Relaxed crystal structures

AgMnF5 (P-1), relaxed in r2SCAN+U:
{"group": "P-1", "cell": {"a": 5.487, "b": 5.307, "c": 3.84, "alpha": 69.32, "beta": 109.47, "gamma": 87.26}, "sites": [["Mn", "1a", 0, 0, 0], ["Ag", "1e", 0.5, 0.5, 0], ["F", "1b", 0, 0, 0.5], ["F", "2i", 0.1709, 0.2903, 0.9396], ["F", "2i", 0.6832, 0.2384, 0.7338]]}

CuMnF5 (P-1), relaxed in r2SCAN+U:
{"group": "P-1", "cell": {"a": 5.266, "b": 4.823, "c": 3.824, "alpha": 70.88, "beta": 103.16, "gamma": 88.89}, "sites": [["Mn", "1a", 0, 0, 0], ["Cu", "1e", 0.5, 0.5, 0], ["F", "1b", 0, 0, 0.5], ["F", "2i", 0.1801, 0.3287, 0.9159], ["F", "2i", 0.6527, 0.2601, 0.7898]]}

NaNiMnF6 (P1), relaxed in r2SCAN+U:
{"group": "P1", "cell": {"a": 5.427, "b": 5.547, "c": 5.329, "alpha": 60.81, "beta": 60.74, "gamma": 58.07}, "sites": [["Mn", "1a", 0, 0, 0], ["Ni", "1a", 0.4987, 0.5013, 0.4998], ["Na", "1a", 0.2282, 0.261, 0.2726], ["F", "1a", 0.8255, 0.1896, 0.2897], ["F", "1a", 0.1877, 0.8261, 0.6928], ["F", "1a", 0.3316, 0.7389, 0.1479], ["F", "1a", 0.6558, 0.254, 0.8633], ["F", "1a", 0.2203, 0.296, 0.6908], ["F", "1a", 0.7937, 0.6914, 0.293]]}

MnFeF6 (P-1), relaxed in r2SCAN+U:
{"group": "P-1", "cell": {"a": 5.359, "b": 5.438, "c": 5.292, "alpha": 57.16, "beta": 56.49, "gamma": 55.8}, "sites": [["Mn", "1a", 0, 0, 0], ["Fe", "1h", 0.5, 0.5, 0.5], ["F", "2i", 0.7603, 0.13, 0.3537], ["F", "2i", 0.3647, 0.7537, 0.1281], ["F", "2i", 0.1451, 0.3742, 0.7392]]}

MnFeF6 (P-1), relaxed in r2SCAN:
{"group": "P-1", "cell": {"a": 5.315, "b": 5.425, "c": 5.29, "alpha": 56.97, "beta": 56.42, "gamma": 55.43}, "sites": [["Mn", "1a", 0, 0, 0], ["Fe", "1h", 0.5, 0.5, 0.5], ["F", "2i", 0.7586, 0.1277, 0.3584], ["F", "2i", 0.3635, 0.7575, 0.1216], ["F", "2i", 0.1404, 0.3784, 0.7402]]}
